Relaxed crystal structures

NaCu2F6 (C2/m), relaxed in r2SCAN:
{"group": "C2/m", "cell": {"a": 5.035, "b": 9.098, "c": 4.805, "beta": 90.73}, "sites": [["Na", "2a", 0, 0, 0], ["Cu", "4h", 0, 0.3324, 0.5], ["F", "4i", 0.3588, 0, 0.71], ["F", "8j", 0.1878, 0.1802, 0.2798]]}

NaCuF3 (P-1), relaxed in r2SCAN:
{"group": "P-1", "cell": {"a": 5.335, "b": 5.537, "c": 7.87, "alpha": 90.68, "beta": 92.4, "gamma": 86.59}, "sites": [["Cu", "1d", 0.5, 0, 0], ["Cu", "1c", 0, 0.5, 0], ["Cu", "1f", 0.5, 0, 0.5], ["Cu", "1g", 0, 0.5, 0.5], ["Na", "2i", 0.9712, 0.064, 0.259], ["Na", "2i", 0.5128, 0.5605, 0.2395], ["F", "2i", 0.1123, 0.4527, 0.2269], ["F", "2i", 0.3864, 0.9584, 0.2725], ["F", "2i", 0.6777, 0.2759, 0.0546], ["F", "2i", 0.2025, 0.2072, 0.9313], ["F", "2i", 0.7196, 0.3227, 0.4368], ["F", "2i", 0.1943, 0.1968, 0.5504]]}

NaCu(SO4)F (C2/c), relaxed in r2SCAN:
{"group": "C2/c", "cell": {"a": 6.768, "b": 8.504, "c": 6.835, "beta": 109.36}, "sites": [["Cu", "4a", 0, 0, 0], ["Na", "4e", 0, 0.6491, 0.25], ["S", "4e", 0, 0.3015, 0.25], ["F", "4e", 0, 0.9071, 0.25], ["O", "8f", 0.1154, 0.1982, 0.1458], ["O", "8f", 0.1485, 0.4006, 0.406]]}

Na2CuNiF6 (P21/c), relaxed in r2SCAN:
{"group": "P2_1/c", "cell": {"a": 7.57, "b": 5.325, "c": 5.632, "beta": 90.53}, "sites": [["Ni", "2a", 0, 0, 0], ["Cu", "2b", 0.5, 0, 0], ["Na", "4e", 0.2497, 0.482, 0.0692], ["F", "4e", 0.0538, 0.1984, 0.2973], ["F", "4e", 0.2495, 0.893, 0.9666], ["F", "4e", 0.4457, 0.2088, 0.3275]]}

Na4Cu2NiF10 (P21), relaxed in r2SCAN:
{"group": "P2_1", "cell": {"a": 13.435, "b": 5.396, "c": 5.708, "beta": 103.51}, "sites": [["Cu", "2a", 0.0002, 0.0073, 0.7504], ["Cu", "2a", 0.2856, 0, 0.9045], ["Ni", "2a", 0.7135, -0.0001, 0.5937], ["Na", "2a", 0.1435, 0.4888, 0.8995], ["Na", "2a", 0.8584, 0.5212, 0.6039], ["Na", "2a", 0.4104, 0.4946, 0.9017], ["Na", "2a", 0.5905, 0.5035, 0.5962], ["F", "2a", 0.0277, 0.2172, 0.0966], ["F", "2a", 0.9712, 0.7957, 0.4045], ["F", "2a", 0.1466, 0.9017, 0.7961], ["F", "2a", 0.8579, 0.1141, 0.7103], ["F", "2a", 0.2526, 0.2001, 0.1939], ["F", "2a", 0.7484, 0.8137, 0.3176], ["F", "2a", 0.3176, 0.7978, 0.6207], ["F", "2a", 0.6819, 0.1882, 0.8699], ["F", "2a", 0.423, 0.0927, 0.0121], ["F", "2a", 0.5708, 0.8952, 0.4762]]}

Na4Cu2NiF10 (P-1), relaxed in r2SCAN:
{"group": "P-1", "cell": {"a": 13.527, "b": 5.432, "c": 5.66, "alpha": 86.62, "beta": 103.71, "gamma": 90.85}, "sites": [["Cu", "1a", 0, 0, 0], ["Cu", "1g", 0, 0.5, 0.5], ["Cu", "2i", 0.2869, -0.0082, 0.1518], ["Ni", "2i", 0.2861, 0.4938, 0.6525], ["Na", "2i", 0.1442, 0.4724, 0.1421], ["Na", "2i", 0.1415, 0.0018, 0.6367], ["Na", "2i", 0.4104, 0.493, 0.1504], ["Na", "2i", 0.411, 0.0099, 0.6566], ["F", "2i", 0.0299, 0.1651, 0.2911], ["F", "2i", 0.9656, 0.6773, 0.1929], ["F", "2i", 0.1491, 0.8886, 0.0428], ["F", "2i", 0.1394, 0.6003, 0.5316], ["F", "2i", 0.2529, 0.2048, 0.453], ["F", "2i", 0.2555, 0.2959, 0.943], ["F", "2i", 0.3162, 0.7827, 0.853], ["F", "2i", 0.3166, 0.6923, 0.3659], ["F", "2i", 0.4242, 0.0888, 0.2625], ["F", "2i", 0.4296, 0.3957, 0.7677]]}
